Relaxed surfaces of Mg4Ta2O9 (P-3c1)

Miller indices refer to the conventional cell with roughly a = 5.2 Å, c = 14.0 Å. A slab's termination, or an adsorbate's site, needn't be the most stable one. Unless it was free, the lattice is the bulk crystal's, which may come from another functional.

A (0001) slab (8 Mg, 18 O and 4 Ta atoms), relaxed in r2SCAN:
30
Lattice="5.1491 0 0 -2.5745 4.4592 0 0 0 28.4638" pbc="T T F"
Mg 0 2.973 8.066
O 1.675 0.124 8.394
O 4.205 1.388 8.394
O 1.844 2.947 8.394
Ta 0 0 9.23
Mg 2.575 1.486 9.739
O 0.748 1.306 10.715
O -1.817 3.158 10.715
O 1.069 4.454 10.715
Mg 0 2.973 11.599
Ta 0 0 12.215
O -0.738 1.543 13.045
O 1.608 3.049 13.045
O -0.87 4.327 13.045
Mg 2.575 1.486 13.987
Mg 0 2.973 14.477
O 3.444 0.132 15.419
O 0.967 1.41 15.419
O 3.312 2.917 15.419
Ta 0 0 16.249
Mg 2.575 1.486 16.864
O 1.506 0.005 17.749
O 4.392 1.301 17.749
O 1.826 3.153 17.749
Mg 0 2.973 18.724
Ta 0 0 19.234
O 0.73 1.512 20.07
O -1.63 3.071 20.07
O 0.9 4.336 20.07
Mg 2.575 1.486 20.398

A (10-12) slab (24 Mg, 54 O and 12 Ta atoms), relaxed in r2SCAN:
90
Lattice="5.1491 0 0 0 16.6129 0 0 0 27.3119" pbc="T T F"
O 4.168 7.65 7.529
O 3.556 15.957 7.529
Mg 5.124 0.231 8.249
Mg 2.6 8.538 8.249
O 1.692 6.74 8.552
O 0.882 15.047 8.552
O 1.679 1.09 8.791
O 0.896 9.396 8.791
Ta 0.044 7.535 9.029
Ta 2.531 15.841 9.029
Mg 2.649 5.385 9.579
Mg 5.075 13.691 9.579
O 3.266 3.449 9.783
O 4.458 11.755 9.783
O 4.035 0.56 9.856
O 3.688 8.866 9.856
O 4.454 5.992 9.99
O 3.27 14.298 9.99
Ta 2.543 1.841 10.517
Ta 0.032 10.148 10.517
Mg 5.007 4.11 10.628
Mg 2.716 12.416 10.628
O 0.75 8.169 10.994
O 1.824 16.475 10.994
O 0.851 2.468 11.171
O 1.723 10.775 11.171
O 1.575 5.222 11.256
O 0.999 13.529 11.256
Mg 5.14 0.525 11.547
Mg 2.584 8.832 11.547
Mg 5.131 6.627 11.956
Mg 2.592 14.933 11.956
O 3.51 1.809 12.219
O 4.213 10.116 12.219
O 4.273 4.589 12.421
O 3.45 12.895 12.421
O 3.272 7.16 12.544
O 4.452 15.467 12.544
Ta 2.536 5.186 12.908
Ta 0.038 13.493 12.908
Mg 5.127 2.894 13.248
Mg 2.597 11.201 13.248
O 0.755 0.986 13.557
O 1.82 9.292 13.557
O 1.062 6.475 13.656
O 1.513 14.781 13.656
O 1.82 3.658 13.754
O 0.755 11.964 13.754
Mg 2.597 1.749 14.063
Mg 5.127 10.056 14.063
Ta 2.536 7.764 14.404
Ta 0.038 16.07 14.404
O 3.272 5.79 14.768
O 4.452 14.096 14.768
O 3.45 0.055 14.891
O 4.273 8.361 14.891
O 4.213 2.834 15.093
O 3.51 11.141 15.093
Mg 5.131 6.323 15.356
Mg 2.592 14.63 15.356
Mg 2.584 4.118 15.765
Mg 5.14 12.425 15.765
O 1.723 2.175 16.141
O 1.575 7.728 16.056
O 0.851 10.482 16.141
O 0.999 16.034 16.056
O 0.75 4.781 16.318
O 1.824 13.088 16.318
Mg 2.716 0.534 16.684
Mg 5.007 8.84 16.684
Ta 0.032 2.802 16.795
Ta 2.543 11.109 16.795
O 4.454 6.958 17.322
O 3.27 15.265 17.322
O 4.458 1.195 17.529
O 3.688 4.084 17.455
O 3.266 9.501 17.529
O 4.035 12.39 17.455
Mg 2.649 7.565 17.733
Mg 5.075 15.872 17.733
Ta 0.044 5.415 18.283
Ta 2.531 13.721 18.283
O 0.896 3.553 18.521
O 1.679 11.86 18.521
O 1.692 6.21 18.76
O 0.882 14.516 18.76
Mg 2.6 4.412 19.063
Mg 5.124 12.719 19.063
O 4.168 5.3 19.783
O 3.556 13.606 19.783

A (10-13) slab (32 Mg, 72 O and 16 Ta atoms), relaxed in r2SCAN:
120
Lattice="5.1491 0 0 2.5745 19.3756 0 0 0 31.448" pbc="T T F"
O 6.167 18.41 7.465
O 3.486 17.282 8.222
Mg 2.574 19.078 8.406
Ta 5.159 17.879 8.883
O 1.692 0.379 9.135
O 4.159 6.904 9.135
Mg 2.596 15.941 9.224
O 5.896 16.226 9.503
O 1.68 5.803 9.965
Mg 2.587 7.619 10.016
O 6.607 18.949 10.053
O 3.231 2.344 10.598
Ta 5.18 6.487 10.586
Mg 2.625 4.27 10.727
O 6.035 8.364 10.716
O 3.429 14.996 10.654
Ta 2.495 0.618 10.983
O 4.335 17.954 10.954
O 4.435 4.794 11.225
Mg 5.075 16.101 11.441
Mg 4.983 2.819 11.492
O 3.677 7.638 11.655
O 5.98 14.009 11.654
Mg 2.51 18.452 11.71
O 0.804 1.101 11.762
O 4.458 10.488 12.153
Ta 2.487 14.636 12.236
O 1.543 3.796 12.335
O 6.924 16.59 12.319
Mg 5.063 12.44 12.367
O 3.465 0.202 12.638
O 5.884 6.724 12.636
Ta 5.172 8.759 12.553
O 3.231 12.929 12.813
Mg 2.704 10.946 13.095
O 4.245 2.934 13.341
Mg 5.116 5.016 13.279
Mg 2.573 7.26 13.302
O 1.717 9.236 13.317
O 4.035 15.716 13.255
Mg 5.092 1.075 13.748
O 3.274 18.496 13.751
Ta 2.506 3.395 13.937
O 6.153 11.923 13.946
O 3.26 5.431 13.965
O 4.207 8.387 14.218
O 6.966 14.849 14.241
Ta 2.577 16.818 14.302
Mg 5.123 19.122 14.436
O 1.775 1.75 14.463
O 1.05 4.537 14.921
O 3.452 11.074 14.941
Mg 2.599 13.13 14.902
Mg 5.144 15.375 14.908
O 6.02 17.34 14.972
O 1.815 7.319 15.369
Mg 2.601 9.244 15.434
O 4.165 0.733 15.553
Ta 5.189 11.545 15.563
O 4.46 13.559 15.571
O 3.264 3.64 15.877
Ta 2.534 5.654 15.885
O 3.559 16.466 15.895
Mg 5.123 7.955 16.014
O 5.909 9.881 16.079
Mg 2.58 1.824 16.54
Mg 5.124 4.069 16.546
O 4.271 6.125 16.507
O 6.673 12.662 16.527
O 4.279 19.235 16.476
O 5.949 15.45 16.985
Mg 5.175 17.453 17.012
Ta 5.147 0.382 17.146
O 0.758 2.35 17.207
O 3.517 8.812 17.23
O 1.571 5.277 17.502
O 4.464 11.769 17.483
Ta 5.218 13.804 17.511
Mg 2.632 16.125 17.7
O 7.024 18.079 17.697
O 6.006 7.963 18.131
Mg 5.151 9.939 18.146
O 3.479 14.265 18.107
O 3.689 1.483 18.193
Mg 2.608 12.183 18.169
Mg 5.019 6.253 18.353
O 4.493 4.27 18.635
O 1.839 10.476 18.812
O 4.259 16.997 18.81
Ta 2.552 8.441 18.895
O 0.8 0.609 19.129
Mg 2.661 4.759 19.081
O 6.181 13.403 19.113
Ta 5.237 2.563 19.212
O 3.265 6.711 19.295
O 6.92 16.098 19.686
Mg 2.639 18.123 19.738
O 1.743 3.19 19.794
O 4.047 9.562 19.793
Mg 2.648 1.098 20.007
Mg 2.741 14.38 19.956
O 3.288 12.405 20.223
Ta 5.229 16.582 20.465
O 5.963 18.621 20.494
O 1.689 8.836 20.732
Mg 5.099 12.93 20.721
O 4.295 2.203 20.794
Ta 2.544 10.712 20.862
O 4.493 14.855 20.85
Mg 5.137 9.58 21.432
O 3.691 17.626 21.395
O 6.044 11.397 21.483
O 1.827 0.974 21.945
Mg 5.128 1.259 22.224
O 3.564 10.295 22.313
O 6.032 16.82 22.313
Ta 5.139 18.696 22.565
Mg 2.575 17.497 23.042
O 6.812 19.293 23.226
O 4.131 18.164 23.983

A (10-11) slab (24 Mg, 54 O and 12 Ta atoms), relaxed in r2SCAN:
90
Lattice="5.1491 0 0 2.5745 14.7083 0 0 0 29.638" pbc="T T F"
O 3.563 0.165 7.581
Mg 5.124 1.214 8.059
O 1.687 2.17 8.355
O 3.455 4.539 8.72
O 3.462 14.243 8.778
Ta 2.523 0.445 9.054
Mg 5.092 5.422 9.265
O 1.269 6.973 9.547
O 4.055 1.877 9.566
Ta 2.605 3.333 9.821
Mg 2.479 13.268 10.128
Mg 4.995 8.24 10.151
O 0.907 4.126 10.331
O 3.245 9.01 10.312
O 5.832 13.933 10.401
O 4.126 6.464 10.698
O 1.816 1.536 10.8
O 6.967 11.466 10.787
Ta 2.415 7.231 11.061
Mg 5.169 2.325 11.191
O 3.531 3.725 11.511
Mg 5.258 12.328 11.468
O 6.167 8.725 11.578
O 3.55 13.513 11.801
Ta 2.556 10.127 11.899
Mg 5.092 5.032 12.045
Mg 2.592 0.357 12.143
O 1.743 6.006 12.343
O 4.264 10.836 12.342
O 4.444 1.008 12.598
O 3.263 8.266 12.743
O 0.734 3.309 13.019
O 6.02 13.203 13.092
Mg 5.098 9.059 13.244
Mg 2.571 4.167 13.277
Ta 2.606 13.932 13.403
O 6.754 10.483 13.554
O 1.513 0.625 13.838
O 4.142 5.522 13.78
Mg 2.551 6.976 14.114
Ta 5.163 2.081 14.269
Mg 5.172 11.793 14.309
O 3.45 2.801 14.615
O 5.853 7.702 14.563
O 3.34 12.651 14.615
O 1.699 5.148 15.023
O 4.384 10.006 15.023
O 4.445 0.246 15.075
Mg 2.552 10.864 15.329
Ta 5.135 5.868 15.369
Mg 2.598 0.973 15.524
O 3.636 7.324 15.8
O 1.007 2.426 15.858
O 6.118 12.174 16.083
Ta 5.118 8.725 16.235
Mg 2.578 3.781 16.361
Mg 2.625 13.598 16.394
O 1.704 9.454 16.546
O 4.415 4.64 16.619
O 4.46 14.391 16.895
O 5.854 6.941 17.04
O 3.406 1.942 17.295
O 3.459 11.821 17.296
Mg 2.557 7.591 17.495
Mg 5.206 2.917 17.593
Ta 5.167 12.53 17.739
O 4.174 9.144 17.837
O 1.618 4.223 18.127
O 6.705 13.932 18.06
Mg 2.465 10.329 18.17
Mg 5.129 5.623 18.447
Ta 2.734 0.718 18.577
O 3.333 6.413 18.838
O 1.023 1.485 18.94
O 5.906 11.191 18.851
O 1.892 8.724 19.237
O 4.242 3.822 19.307
O 4.479 13.647 19.326
Mg 5.245 9.389 19.509
Mg 2.728 14.417 19.487
Ta 2.544 4.616 19.817
O 3.88 0.975 20.091
O 1.094 6.072 20.072
Mg 5.206 2.527 20.373
Ta 2.626 7.504 20.584
O 1.694 3.41 20.918
O 4.262 8.414 20.86
O 3.462 5.779 21.283
Mg 5.175 6.735 21.579
O 1.586 7.783 22.057

A (0001) slab (16 Mg, 36 O and 8 Ta atoms), relaxed in r2SCAN with the first 32 atoms held:
60
Lattice="5.1491 0 0 -2.5745 4.4592 0 0 0 42.4799" pbc="T T F"
Mg 2.575 1.486 14.006
Mg 0 2.973 14.458
O 3.434 0.128 15.417
O 0.969 1.421 15.417
O 3.321 2.91 15.417
Ta 0 0 16.232
Mg 2.575 1.486 16.899
O 1.488 0 17.736
O -0.744 1.288 17.736
O 1.831 3.171 17.736
Mg 0 2.973 18.572
Ta 0 0 19.24
O 0.747 1.55 20.054
O -1.606 3.038 20.054
O 0.859 4.331 20.054
Mg 2.575 1.486 21.014
Mg 0 2.973 21.466
O 1.715 0.128 22.425
O 4.18 1.421 22.425
O 1.828 2.91 22.425
Ta 0 0 23.24
Mg 2.575 1.486 23.907
O 3.662 0 24.744
O 0.744 1.288 24.744
O -1.831 3.171 24.744
Mg 0 2.973 25.581
Ta 0 0 26.248
O -0.747 1.55 27.063
O 1.606 3.038 27.063
O -0.859 4.331 27.063
Mg 2.575 1.486 28.022
Mg 0 2.973 28.474
Mg 0 2.973 8.061
O 1.675 0.124 8.389
O 4.204 1.388 8.389
O 1.845 2.946 8.389
Ta 0 0 9.225
Mg 2.575 1.486 9.736
O 0.748 1.306 10.71
O -1.818 3.158 10.71
O 1.069 4.454 10.71
Mg 0 2.973 11.593
Ta 0 0 12.211
O -0.739 1.541 13.042
O 1.609 3.048 13.042
O -0.87 4.329 13.042
O 3.445 0.131 29.438
O 0.965 1.411 29.438
O 3.314 2.918 29.438
Ta 0 0 30.269
Mg 2.575 1.486 30.887
O 1.505 0.005 31.77
O 4.392 1.301 31.77
O 1.826 3.153 31.77
Mg 0 2.973 32.744
Ta 0 0 33.255
O 0.73 1.513 34.091
O -1.629 3.071 34.091
O 0.9 4.335 34.091
Mg 2.575 1.486 34.419

A (10-12) slab (40 Mg, 90 O and 20 Ta atoms), relaxed in r2SCAN with the first 58 atoms held:
150
Lattice="5.1491 0 0 0 16.6129 0 0 0 34.8363" pbc="T T F"
O 1.828 3.687 13.719
O 0.747 11.993 13.719
Mg 2.575 1.732 14.162
Mg 0 10.038 14.162
Ta 2.575 7.744 14.463
Ta 0 16.05 14.463
O 3.318 5.783 14.743
O 4.405 14.09 14.743
O 3.434 0.056 15.009
O 4.18 2.888 14.974
O 4.29 8.362 15.009
O 3.543 11.194 14.974
Mg 0 6.383 15.359
Mg 2.575 14.689 15.359
Mg 2.575 4.173 15.715
Mg 0 12.48 15.715
O 1.715 2.194 16.065
O 1.606 7.668 16.1
O 0.859 10.5 16.065
O 0.969 15.975 16.1
O 0.744 4.773 16.331
O 1.831 13.079 16.331
Ta 0 2.812 16.611
Ta 2.575 11.119 16.611
Mg 2.575 0.518 16.913
Mg 0 8.824 16.913
O 3.662 4.081 17.418
O 4.403 6.869 17.356
O 4.062 12.388 17.418
O 3.321 15.176 17.356
O 4.403 1.293 17.481
O 3.321 9.6 17.481
Mg 2.575 7.645 17.924
Mg 0 15.951 17.924
Ta 0 5.35 18.226
Ta 2.575 13.657 18.226
O 0.744 3.39 18.505
O 1.831 11.696 18.505
O 1.606 0.494 18.737
O 0.969 8.801 18.737
O 1.715 5.968 18.771
O 0.859 14.275 18.771
Mg 2.575 3.989 19.121
Mg 0 12.295 19.121
Mg 0 1.779 19.477
Mg 2.575 10.086 19.477
O 3.434 8.106 19.827
O 4.29 16.413 19.827
O 4.18 5.274 19.862
O 3.543 13.581 19.862
O 3.318 2.379 20.093
O 4.405 10.685 20.093
Ta 2.575 0.418 20.373
Ta 0 8.725 20.373
Mg 2.575 6.43 20.675
Mg 0 14.737 20.675
O 1.828 4.475 21.118
O 0.747 12.782 21.118
O 4.183 7.682 7.524
O 3.54 15.988 7.524
Mg 5.108 0.251 8.258
Mg 2.615 8.557 8.258
O 1.706 6.755 8.535
O 0.869 15.061 8.535
O 1.663 1.102 8.801
O 0.911 9.409 8.801
Ta 0.061 7.551 9.022
Ta 2.514 15.857 9.022
Mg 2.659 5.39 9.554
Mg 5.065 13.697 9.554
O 3.255 3.445 9.789
O 4.469 11.751 9.789
O 4.019 0.562 9.871
O 3.704 8.868 9.871
O 4.462 5.998 9.963
O 3.261 14.304 9.963
Ta 2.533 1.839 10.541
Ta 0.041 10.146 10.541
Mg 5.013 4.121 10.593
Mg 2.711 12.428 10.593
O 0.771 8.168 10.996
O 1.804 16.475 10.996
O 0.829 2.47 11.185
O 1.583 5.243 11.229
O 1.746 10.776 11.185
O 0.992 13.549 11.229
Mg 5.122 0.504 11.57
Mg 2.602 8.811 11.57
Mg 0 6.629 11.957
Mg 2.574 14.935 11.957
O 3.481 1.794 12.24
O 4.242 10.1 12.24
O 4.283 4.6 12.381
O 3.44 12.906 12.381
O 3.303 7.169 12.564
O 4.421 15.476 12.564
Ta 2.551 5.207 12.872
Ta 0.023 13.513 12.872
Mg 5.134 2.884 13.156
Mg 2.59 11.19 13.156
O 0.72 0.969 13.602
O 1.854 9.275 13.602
O 1.084 6.476 13.666
O 1.49 14.782 13.666
O 1.084 1.686 21.17
O 0.72 7.193 21.235
O 1.49 9.993 21.17
O 1.854 15.5 21.235
Mg 5.134 5.278 21.68
Mg 2.59 13.585 21.68
Ta 2.551 2.955 21.964
Ta 0.023 11.262 21.964
O 3.303 0.993 22.272
O 4.421 9.3 22.272
O 4.283 3.563 22.456
O 3.44 11.869 22.456
O 3.481 6.368 22.596
O 4.242 14.675 22.596
Mg 0 1.534 22.879
Mg 2.574 9.84 22.879
Mg 5.122 7.658 23.266
Mg 2.602 15.964 23.266
O 1.583 2.92 23.608
O 0.992 11.226 23.608
O 0.829 5.693 23.651
O 1.746 13.999 23.651
O 1.804 8.3 23.84
O 0.771 16.607 23.84
Mg 5.013 4.041 24.243
Mg 2.711 12.347 24.243
Ta 2.533 6.323 24.295
Ta 0.041 14.629 24.295
O 4.462 2.164 24.873
O 3.261 10.471 24.873
O 3.255 4.717 25.047
O 4.019 7.601 24.965
O 4.469 13.024 25.047
O 3.704 15.907 24.965
Mg 2.659 2.772 25.282
Mg 5.065 11.079 25.282
Ta 0.061 0.611 25.815
Ta 2.514 8.918 25.815
O 1.663 7.06 26.035
O 0.911 15.366 26.035
O 1.706 1.407 26.301
O 0.869 9.714 26.301
Mg 5.108 7.911 26.578
Mg 2.615 16.218 26.578
O 4.183 0.48 27.312
O 3.54 8.787 27.312
